Relaxed structures from a DFT study of interstitial H near the interface of pseudomorphic Si0.5Ge0.5 on Si(001)

They can include metastable forms and reference structures, such as a clean host or a free molecule. Learned potentials proposed many of the starting structures, and made any amorphous part.

A periodic cell (Ge60HSi180, charge -1), relaxed in r2SCAN:
241
Lattice="12.174 0 0 0 12.174 0 0 0 33.1968" pbc="T T T"
Ge 7.908 0.596 0.701
Si 11.589 1.819 0.686
Si 3.044 3.024 0.741
Si 6.673 4.267 0.682
Ge 10.345 5.472 0.678
Ge 1.833 6.671 0.727
Si 5.465 7.965 0.699
Ge 9.116 9.162 0.712
Ge 0.627 10.311 0.71
Si 4.267 11.573 0.735
Ge 0.025 0.022 2.12
Si 3.653 1.209 2.12
Ge 7.252 2.455 2.116
Ge 10.997 3.629 2.109
Si 2.415 4.818 2.122
Ge 6.075 6.11 2.064
Ge 9.785 7.317 2.138
Si 1.228 8.498 2.134
Si 4.892 9.763 2.105
Si 8.481 10.962 2.134
Si 1.863 0.616 3.522
Si 5.446 1.795 3.524
Ge 9.127 3.043 3.528
Si 0.627 4.259 3.529
Ge 4.231 5.477 3.51
Ge 7.9 6.731 3.534
Si 11.635 7.88 3.526
Ge 3.057 9.15 3.517
Si 6.682 10.365 3.517
Ge 10.32 11.556 3.514
Si 6.084 0.002 4.904
Ge 1.226 2.429 4.949
Si 0.025 6.066 4.896
Si 3.649 7.307 4.91
Si 7.286 8.566 4.902
Ge 10.992 9.7 4.912
Si 2.466 11.006 4.91
Ge 9.729 1.212 4.993
Ge 4.865 3.621 4.951
Ge 8.499 4.874 4.969
Si 7.856 0.618 6.328
Ge 1.846 6.662 6.319
Ge 5.477 7.906 6.296
Ge 9.119 9.095 6.327
Ge 0.645 10.416 6.337
Si 4.268 11.604 6.278
Si 11.577 1.818 6.377
Si 3.039 3.057 6.37
Si 6.69 4.222 6.359
Ge 10.395 5.478 6.352
Ge 3.659 1.217 7.749
Si 7.277 2.416 7.716
Si 10.993 3.627 7.73
Ge 1.205 8.525 7.743
Ge 4.858 9.787 7.697
Ge 8.555 10.994 7.729
Si 0.008 0.037 7.782
Si 2.465 4.851 7.752
Ge 6.09 6.054 7.758
Si 9.717 7.282 7.755
Si 5.498 1.864 9.137
Ge 9.135 3.019 9.088
Si 7.93 6.689 9.131
Si 10.385 11.559 9.147
Si 1.817 0.62 9.159
Ge 0.63 4.241 9.16
Si 4.252 5.445 9.151
Ge 11.521 7.902 9.176
Ge 3.044 9.163 9.172
Ge 6.703 10.373 9.15
Si 4.858 3.637 10.525
Ge 8.539 4.874 10.534
Si 10.918 9.755 10.547
Si 2.404 11.001 10.536
Ge 6.113 0.067 10.577
Ge 9.759 1.195 10.566
Si 1.254 2.408 10.568
Si 0.019 6.078 10.558
Ge 3.673 7.277 10.567
Ge 7.315 8.5 10.559
Si 3.065 3.037 11.915
Si 1.824 6.647 11.925
Ge 0.586 10.36 11.934
Si 7.943 0.628 12.005
Ge 11.601 1.859 12.006
Ge 6.68 4.229 11.955
Ge 10.4 5.448 11.984
Si 5.502 7.876 11.967
Si 9.126 9.185 11.95
Ge 4.217 11.608 11.95
Si 3.648 1.267 13.35
Si 2.479 4.857 13.27
Ge 9.698 7.337 13.341
Ge 1.223 8.475 13.335
Ge 4.89 9.725 13.328
Si 7.358 2.435 13.378
Ge 6.056 6.075 13.422
Si 8.562 10.983 13.35
Si 12.152 12.159 13.365
Ge 11.132 3.714 13.538
Ge 1.822 0.593 14.726
Si 9.148 3.089 14.746
Ge 5.494 1.836 14.764
Si 4.188 5.439 14.783
Si 7.919 6.667 14.772
Ge 11.525 7.967 14.786
Ge 3.072 9.069 14.785
Ge 6.734 10.378 14.76
Si 10.355 11.572 14.751
Si 0.956 4.38 14.979
H 2.256 4.823 15.88
Ge 9.704 1.233 16.143
Si 8.504 4.859 16.148
Si 6.076 0.002 16.183
Ge 1.207 2.386 16.22
Si 4.848 3.661 16.165
Ge 12.126 6.126 16.222
Si 3.646 7.24 16.184
Ge 7.315 8.49 16.179
Si 10.939 9.8 16.178
Ge 2.442 10.939 16.189
Si 6.68 4.263 17.516
Si 5.448 7.892 17.549
Si 7.881 0.602 17.553
Si 11.527 1.807 17.577
Si 3.068 3.032 17.562
Si 10.282 5.466 17.561
Si 1.829 6.708 17.573
Si 9.15 9.143 17.56
Si 0.579 10.353 17.566
Si 4.283 11.568 17.568
Si 3.669 1.218 18.93
Si 7.291 2.443 18.9
Si 10.938 3.651 18.917
Si 2.434 4.864 18.907
Si 6.08 6.077 18.908
Si 9.73 7.306 18.92
Si 1.215 8.531 18.926
Si 4.865 9.727 18.913
Si 8.511 10.958 18.918
Si 12.159 12.172 18.933
Si 1.827 0.61 20.276
Si 5.486 1.826 20.288
Si 9.116 3.041 20.274
Si 0.605 4.26 20.267
Si 4.254 5.473 20.275
Si 7.9 6.7 20.275
Si 11.562 7.907 20.279
Si 3.036 9.145 20.283
Si 6.689 10.338 20.278
Si 10.335 11.56 20.288
Si 9.728 1.217 21.641
Si 1.211 2.435 21.633
Si 4.867 3.653 21.642
Si 8.514 4.871 21.633
Si 12.172 6.081 21.636
Si 3.648 7.306 21.631
Si 7.295 8.518 21.645
Si 10.945 9.73 21.641
Si 2.431 10.965 21.646
Si 6.09 12.17 21.64
Si 7.91 0.602 23.006
Si 11.56 1.826 22.995
Si 3.037 3.044 22.996
Si 6.693 4.263 23.001
Si 10.343 5.475 22.995
Si 1.823 6.695 22.995
Si 5.468 7.913 23.001
Si 9.123 9.124 23.005
Si 0.6 10.347 22.998
Si 4.259 11.571 23.001
Si 12.167 0 24.359
Si 3.649 1.222 24.36
Si 7.302 2.434 24.36
Si 10.953 3.651 24.359
Si 2.431 4.87 24.358
Si 6.083 6.087 24.362
Si 9.736 7.298 24.362
Si 1.211 8.521 24.358
Si 4.864 9.74 24.359
Si 8.519 10.952 24.366
Si 1.821 0.612 25.717
Si 5.475 1.827 25.72
Si 9.129 3.04 25.721
Si 0.605 4.264 25.719
Si 4.257 5.476 25.72
Si 7.91 6.691 25.724
Si 11.561 7.913 25.722
Si 3.038 9.131 25.717
Si 6.69 10.344 25.722
Si 10.344 11.564 25.725
Si 6.083 -0.001 27.079
Si 9.737 1.216 27.086
Si 1.216 2.439 27.079
Si 4.869 3.651 27.083
Si 8.519 4.864 27.085
Si 12.171 6.088 27.085
Si 3.646 7.304 27.077
Si 7.301 8.518 27.082
Si 10.953 9.739 27.085
Si 2.431 10.959 27.075
Si 7.906 0.607 28.442
Si 11.567 1.827 28.443
Si 3.043 3.046 28.442
Si 6.694 4.255 28.447
Si 10.345 5.476 28.445
Si 1.824 6.7 28.444
Si 5.473 7.906 28.436
Si 9.124 9.131 28.445
Si 0.61 10.352 28.439
Si 4.256 11.565 28.438
Si 0.01 0.004 29.803
Si 3.649 1.217 29.801
Si 7.298 2.427 29.811
Si 10.959 3.65 29.807
Si 2.439 4.874 29.803
Si 6.079 6.081 29.802
Si 9.73 7.302 29.804
Si 1.218 8.531 29.802
Si 4.867 9.734 29.79
Si 8.517 10.96 29.806
Si 1.836 0.606 31.175
Si 5.464 1.826 31.172
Si 9.13 3.036 31.163
Si 0.619 4.255 31.163
Si 4.259 5.479 31.176
Si 7.898 6.695 31.164
Si 11.561 7.918 31.152
Si 3.049 9.133 31.162
Si 6.683 10.348 31.157
Si 10.355 11.572 31.155
Si 9.766 1.22 32.526
Si 1.236 2.435 32.539
Si 4.847 3.647 32.544
Si 8.487 4.855 32.511
Si 0.007 6.091 32.494
Si 3.668 7.318 32.529
Si 7.278 8.523 32.519
Si 10.956 9.746 32.505
Si 2.472 10.957 32.535
Si 6.056 12.163 32.521

A periodic cell (Ge60HSi180, charge -1), relaxed in r2SCAN:
241
Lattice="12.174 0 0 0 12.174 0 0 0 33.1968" pbc="T T T"
Ge 7.907 0.596 0.702
Si 11.588 1.818 0.687
Si 3.043 3.023 0.742
Si 6.673 4.266 0.683
Ge 10.344 5.471 0.678
Ge 1.832 6.671 0.727
Si 5.464 7.964 0.699
Ge 9.116 9.162 0.712
Ge 0.626 10.311 0.711
Si 4.266 11.572 0.735
Ge 0.023 0.021 2.121
Si 3.651 1.208 2.121
Ge 7.249 2.454 2.118
Ge 10.994 3.628 2.11
Si 2.412 4.817 2.122
Ge 6.072 6.109 2.064
Ge 9.783 7.316 2.138
Si 1.226 8.497 2.134
Si 4.889 9.763 2.105
Si 8.479 10.962 2.135
Si 1.861 0.615 3.522
Si 5.443 1.794 3.525
Ge 9.124 3.043 3.529
Si 0.624 4.259 3.529
Ge 4.227 5.477 3.51
Ge 7.896 6.73 3.534
Si 11.632 7.879 3.525
Ge 3.054 9.149 3.517
Si 6.678 10.364 3.516
Ge 10.316 11.556 3.515
Si 6.078 0 4.905
Ge 1.221 2.428 4.949
Si 0.02 6.066 4.896
Si 3.644 7.306 4.91
Si 7.279 8.565 4.901
Ge 10.987 9.698 4.912
Si 2.463 11.004 4.911
Ge 9.722 1.212 4.995
Ge 4.859 3.62 4.951
Ge 8.494 4.874 4.97
Si 7.849 0.616 6.331
Ge 1.84 6.662 6.319
Ge 5.47 7.905 6.296
Ge 9.113 9.092 6.324
Ge 0.641 10.413 6.335
Si 4.263 11.6 6.281
Si 11.572 1.816 6.378
Si 3.033 3.057 6.37
Si 6.683 4.223 6.358
Ge 10.389 5.478 6.352
Ge 3.655 1.217 7.749
Si 7.265 2.415 7.716
Si 10.985 3.626 7.729
Ge 1.202 8.524 7.744
Ge 4.851 9.783 7.701
Ge 8.544 10.988 7.727
Si 0.002 0.033 7.779
Si 2.459 4.851 7.752
Ge 6.079 6.053 7.758
Si 9.707 7.282 7.756
Si 5.488 1.868 9.142
Ge 9.123 3.023 9.084
Si 7.917 6.693 9.131
Si 10.378 11.549 9.141
Si 1.811 0.613 9.154
Ge 0.622 4.241 9.158
Si 4.242 5.445 9.154
Ge 11.513 7.906 9.173
Ge 3.039 9.154 9.18
Ge 6.697 10.364 9.156
Ge 9.737 1.184 10.548
Si 4.85 3.643 10.533
Ge 8.498 4.869 10.53
Si 2.404 10.999 10.537
Ge 6.107 0.066 10.571
Si 1.256 2.406 10.56
Si 0.017 6.084 10.553
Ge 3.676 7.273 10.58
Ge 7.298 8.492 10.575
Si 10.913 9.753 10.553
Si 3.053 3.038 11.921
Ge 10.363 5.487 11.947
Si 1.816 6.646 11.928
Ge 0.587 10.359 11.935
Si 7.934 0.623 12.002
Ge 11.596 1.816 11.97
Ge 6.645 4.265 11.985
Si 5.505 7.837 11.999
Si 9.119 9.18 11.954
Ge 4.218 11.608 11.95
Si 3.645 1.266 13.349
Si 2.4 4.836 13.28
Ge 1.223 8.476 13.337
Ge 4.896 9.72 13.318
Si 7.328 2.433 13.357
Ge 10.963 3.661 13.424
Ge 9.671 7.335 13.364
Si 8.557 10.981 13.351
Si 12.157 12.155 13.375
Ge 5.899 6.029 13.516
Ge 1.821 0.622 14.735
Si 10.356 11.562 14.749
Ge 5.495 1.822 14.763
Si 9.09 3.065 14.764
Si 0.662 4.287 14.757
Si 7.86 6.646 14.753
Ge 11.531 7.949 14.789
Ge 3.075 9.096 14.78
Ge 6.734 10.369 14.764
Si 3.913 5.352 15.003
H 2.616 4.923 15.905
Ge 9.723 1.225 16.149
Si 8.521 4.877 16.147
Ge 1.226 2.469 16.182
Si 4.907 3.623 16.207
Ge 0.02 6.084 16.181
Si 3.668 7.319 16.227
Ge 7.334 8.482 16.174
Si 10.951 9.791 16.178
Ge 2.444 10.959 16.189
Si 6.087 12.17 16.184
Si 6.723 4.264 17.536
Si 10.327 5.466 17.54
Si 7.891 0.602 17.556
Si 11.559 1.833 17.561
Si 3.088 3.042 17.566
Si 1.852 6.719 17.575
Si 5.481 7.918 17.569
Si 9.162 9.143 17.559
Si 0.586 10.357 17.565
Si 4.289 11.572 17.572
Si 12.17 0.01 18.921
Si 3.658 1.216 18.933
Si 7.31 2.44 18.913
Si 10.949 3.656 18.916
Si 2.454 4.873 18.91
Si 6.093 6.081 18.912
Si 9.751 7.302 18.908
Si 1.205 8.53 18.928
Si 4.877 9.74 18.927
Si 8.519 10.957 18.918
Si 1.829 0.604 20.283
Si 5.487 1.83 20.282
Si 9.132 3.041 20.282
Si 0.618 4.264 20.264
Si 4.269 5.477 20.281
Si 7.919 6.7 20.269
Si 11.563 7.911 20.286
Si 3.039 9.141 20.279
Si 6.7 10.348 20.288
Si 10.345 11.57 20.28
Si 6.096 0.006 21.643
Si 9.741 1.218 21.646
Si 1.219 2.438 21.633
Si 4.877 3.655 21.644
Si 8.525 4.874 21.635
Si 0.007 6.083 21.637
Si 3.656 7.309 21.634
Si 7.309 8.519 21.641
Si 10.951 9.739 21.64
Si 2.434 10.958 21.647
Si 7.917 0.609 23.007
Si 11.57 1.828 23
Si 3.045 3.045 22.996
Si 6.702 4.264 23.001
Si 10.353 5.477 22.997
Si 1.831 6.696 22.997
Si 5.48 7.914 22.998
Si 9.131 9.13 23.005
Si 0.606 10.346 23.001
Si 4.265 11.57 23
Si 0.001 0.001 24.362
Si 3.654 1.221 24.359
Si 7.31 2.438 24.363
Si 10.959 3.653 24.361
Si 2.438 4.87 24.358
Si 6.089 6.089 24.361
Si 9.743 7.302 24.361
Si 1.217 8.52 24.36
Si 4.872 9.741 24.358
Si 8.523 10.956 24.367
Si 1.828 0.612 25.719
Si 5.481 1.827 25.719
Si 9.135 3.042 25.724
Si 0.611 4.265 25.721
Si 4.263 5.476 25.72
Si 7.917 6.694 25.722
Si 11.567 7.913 25.724
Si 3.045 9.131 25.716
Si 6.695 10.346 25.723
Si 10.349 11.566 25.725
Si 6.086 0 27.08
Si 9.741 1.217 27.088
Si 1.22 2.439 27.081
Si 4.873 3.651 27.082
Si 8.524 4.866 27.086
Si 0.001 6.088 27.087
Si 3.651 7.304 27.076
Si 7.305 8.519 27.082
Si 10.957 9.74 27.086
Si 2.437 10.958 27.076
Si 7.91 0.607 28.443
Si 11.571 1.827 28.444
Si 3.047 3.046 28.442
Si 6.698 4.255 28.447
Si 10.349 5.476 28.447
Si 1.828 6.7 28.445
Si 5.476 7.906 28.436
Si 9.128 9.131 28.446
Si 0.614 10.352 28.439
Si 4.26 11.565 28.439
Si 0.013 0.003 29.804
Si 3.651 1.217 29.802
Si 7.3 2.427 29.811
Si 10.961 3.65 29.808
Si 2.441 4.873 29.804
Si 6.081 6.081 29.802
Si 9.732 7.302 29.805
Si 1.22 8.531 29.802
Si 4.869 9.733 29.791
Si 8.519 10.96 29.807
Si 1.837 0.606 31.176
Si 5.466 1.826 31.172
Si 9.132 3.036 31.164
Si 0.621 4.254 31.163
Si 4.261 5.479 31.177
Si 7.9 6.695 31.165
Si 11.562 7.918 31.153
Si 3.05 9.133 31.163
Si 6.685 10.347 31.158
Si 10.356 11.572 31.155
Si 9.766 1.22 32.526
Si 1.236 2.434 32.54
Si 4.846 3.647 32.545
Si 8.486 4.854 32.512
Si 0.006 6.09 32.495
Si 3.668 7.317 32.529
Si 7.278 8.522 32.52
Si 10.956 9.746 32.505
Si 2.472 10.957 32.535
Si 6.056 12.163 32.521

A periodic cell (Ge60HSi180, charge -1), relaxed in r2SCAN:
241
Lattice="12.174 0 0 0 12.174 0 0 0 33.1968" pbc="T T T"
Ge 7.906 0.598 0.702
Si 11.586 1.819 0.688
Si 3.041 3.025 0.743
Si 6.671 4.268 0.684
Ge 10.341 5.473 0.68
Ge 1.83 6.673 0.729
Si 5.461 7.966 0.699
Ge 9.114 9.164 0.713
Ge 0.624 10.313 0.712
Si 4.264 11.574 0.737
Ge 0.022 0.023 2.123
Si 3.649 1.21 2.123
Ge 7.247 2.455 2.119
Ge 10.992 3.63 2.111
Si 2.411 4.82 2.124
Ge 6.069 6.112 2.064
Ge 9.78 7.318 2.14
Si 1.224 8.5 2.135
Si 4.889 9.765 2.106
Si 8.478 10.965 2.135
Si 1.86 0.618 3.525
Si 5.441 1.797 3.527
Ge 9.123 3.045 3.53
Si 0.622 4.262 3.531
Ge 4.226 5.481 3.512
Ge 7.892 6.736 3.535
Si 11.63 7.883 3.526
Ge 3.053 9.153 3.517
Si 6.678 10.37 3.516
Ge 10.315 11.558 3.517
Si 6.076 0.003 4.908
Si 0.019 6.071 4.897
Si 3.644 7.312 4.911
Si 7.281 8.573 4.901
Ge 10.986 9.703 4.915
Si 2.463 11.007 4.913
Ge 9.722 1.214 4.996
Ge 1.22 2.433 4.951
Ge 4.858 3.624 4.952
Ge 8.488 4.878 4.967
Si 7.848 0.62 6.331
Ge 10.383 5.485 6.346
Ge 1.839 6.67 6.32
Ge 5.47 7.921 6.294
Ge 9.112 9.1 6.331
Ge 0.641 10.418 6.336
Si 4.262 11.603 6.286
Si 11.571 1.82 6.38
Si 3.033 3.061 6.372
Si 6.682 4.226 6.361
Si 7.262 2.416 7.719
Si 10.979 3.635 7.721
Ge 6.081 6.069 7.748
Ge 1.208 8.534 7.75
Ge 4.848 9.789 7.714
Ge 8.537 10.996 7.735
Si 0.007 0.038 7.782
Ge 3.654 1.222 7.75
Si 2.459 4.859 7.75
Si 9.712 7.285 7.758
Si 5.491 1.857 9.146
Ge 9.126 3.019 9.082
Ge 0.614 4.25 9.147
Si 4.247 5.466 9.143
Si 7.915 6.702 9.128
Si 10.38 11.552 9.137
Si 1.818 0.609 9.159
Ge 11.52 7.906 9.175
Ge 3.031 9.18 9.199
Ge 6.685 10.395 9.171
Si 1.256 2.42 10.538
Si 4.843 3.654 10.5
Ge 8.507 4.874 10.52
Si 10.914 9.756 10.548
Ge 6.051 0.064 10.616
Ge 9.742 1.183 10.55
Si 0.035 6.087 10.558
Ge 3.654 7.278 10.581
Ge 7.303 8.508 10.564
Si 2.444 11.031 10.573
Si 3.041 3.097 11.876
Ge 10.372 5.493 11.938
Ge 0.59 10.374 11.916
Si 7.93 0.613 11.988
Ge 11.612 1.811 11.968
Ge 6.659 4.221 11.956
Si 1.816 6.649 11.969
Si 5.479 7.911 11.972
Si 9.122 9.186 11.953
Ge 4.147 11.786 12.08
Si 2.444 4.847 13.344
Ge 1.215 8.5 13.327
Ge 4.857 9.784 13.304
Si 7.366 2.417 13.364
Ge 10.973 3.664 13.407
Ge 6.055 6.093 13.402
Ge 9.694 7.342 13.357
Si 8.544 10.979 13.352
Si 12.139 12.138 13.377
Si 3.546 1.588 13.588
H 3.143 2.854 14.507
Si 10.341 11.552 14.749
Ge 1.775 0.561 14.772
Ge 5.574 1.813 14.803
Si 9.118 3.064 14.77
Si 0.658 4.26 14.751
Si 4.223 5.435 14.778
Si 7.912 6.655 14.78
Ge 11.547 7.945 14.792
Ge 3.074 9.064 14.775
Ge 6.717 10.356 14.752
Ge 9.723 1.214 16.157
Ge 1.197 2.441 16.193
Si 4.885 3.655 16.16
Si 8.517 4.857 16.162
Ge 0.015 6.058 16.176
Si 3.663 7.235 16.177
Ge 7.316 8.484 16.179
Si 10.941 9.78 16.179
Ge 2.435 10.911 16.202
Si 6.109 12.147 16.198
Si 3.079 3.042 17.542
Si 6.69 4.272 17.538
Si 10.326 5.453 17.549
Si 7.897 0.589 17.571
Si 11.541 1.83 17.586
Si 1.852 6.686 17.568
Si 5.457 7.884 17.557
Si 9.152 9.135 17.562
Si 0.576 10.337 17.575
Si 4.286 11.563 17.562
Si 12.164 -0.001 18.927
Si 3.662 1.218 18.913
Si 7.299 2.439 18.905
Si 10.933 3.648 18.935
Si 2.45 4.852 18.918
Si 6.096 6.08 18.924
Si 9.749 7.295 18.909
Si 1.211 8.509 18.92
Si 4.87 9.725 18.912
Si 8.525 10.948 18.93
Si 1.829 0.606 20.271
Si 5.482 1.826 20.278
Si 9.113 3.038 20.289
Si 0.609 4.253 20.271
Si 4.267 5.47 20.283
Si 7.92 6.697 20.278
Si 11.568 7.892 20.283
Si 3.04 9.129 20.274
Si 6.695 10.333 20.279
Si 10.347 11.557 20.291
Si 9.733 1.212 21.646
Si 1.216 2.428 21.635
Si 4.872 3.647 21.646
Si 8.516 4.869 21.644
Si 0.003 6.072 21.644
Si 3.653 7.301 21.636
Si 7.308 8.515 21.646
Si 10.958 9.725 21.641
Si 2.434 10.955 21.636
Si 6.088 12.168 21.634
Si 7.909 0.6 23.004
Si 11.564 1.821 23
Si 3.041 3.039 22.998
Si 6.694 4.259 23.007
Si 10.347 5.469 23.002
Si 1.829 6.691 23
Si 5.478 7.908 23
Si 9.133 9.123 23.006
Si 0.609 10.342 22.999
Si 4.261 11.563 22.996
Si 3.651 1.214 24.358
Si 7.305 2.429 24.363
Si 10.956 3.645 24.364
Si 2.435 4.864 24.361
Si 6.084 6.084 24.366
Si 9.74 7.296 24.365
Si 1.217 8.517 24.361
Si 4.869 9.736 24.358
Si 8.522 10.95 24.365
Si 12.171 12.169 24.36
Si 1.824 0.607 25.719
Si 5.477 1.822 25.72
Si 9.131 3.036 25.725
Si 0.608 4.261 25.723
Si 4.259 5.472 25.724
Si 7.913 6.689 25.725
Si 11.565 7.91 25.724
Si 3.043 9.127 25.718
Si 6.694 10.341 25.722
Si 10.346 11.562 25.725
Si 9.739 1.213 27.089
Si 1.218 2.435 27.082
Si 4.87 3.646 27.084
Si 8.521 4.861 27.086
Si -0.001 6.086 27.087
Si 3.648 7.3 27.08
Si 7.303 8.515 27.084
Si 10.954 9.737 27.087
Si 2.434 10.955 27.077
Si 6.085 12.169 27.08
Si 7.907 0.605 28.444
Si 11.569 1.825 28.445
Si 3.044 3.043 28.444
Si 6.695 4.252 28.448
Si 10.346 5.474 28.447
Si 1.825 6.698 28.447
Si 5.474 7.904 28.438
Si 9.125 9.129 28.447
Si 0.611 10.351 28.44
Si 4.258 11.563 28.44
Si 0.011 0.002 29.805
Si 3.649 1.215 29.803
Si 7.298 2.425 29.812
Si 10.959 3.649 29.808
Si 2.439 4.872 29.805
Si 6.079 6.079 29.803
Si 9.729 7.3 29.805
Si 1.217 8.53 29.804
Si 4.867 9.732 29.792
Si 8.517 10.958 29.808
Si 1.835 0.605 31.177
Si 5.464 1.826 31.174
Si 9.13 3.036 31.164
Si 0.619 4.254 31.165
Si 4.258 5.478 31.178
Si 7.897 6.694 31.166
Si 11.559 7.918 31.154
Si 3.047 9.133 31.164
Si 6.682 10.347 31.159
Si 10.354 11.572 31.156
Si 9.765 1.22 32.527
Si 1.234 2.434 32.541
Si 4.845 3.647 32.547
Si 8.485 4.854 32.513
Si 0.004 6.091 32.496
Si 3.666 7.318 32.53
Si 7.277 8.522 32.52
Si 10.954 9.746 32.507
Si 2.47 10.957 32.537
Si 6.055 12.163 32.523
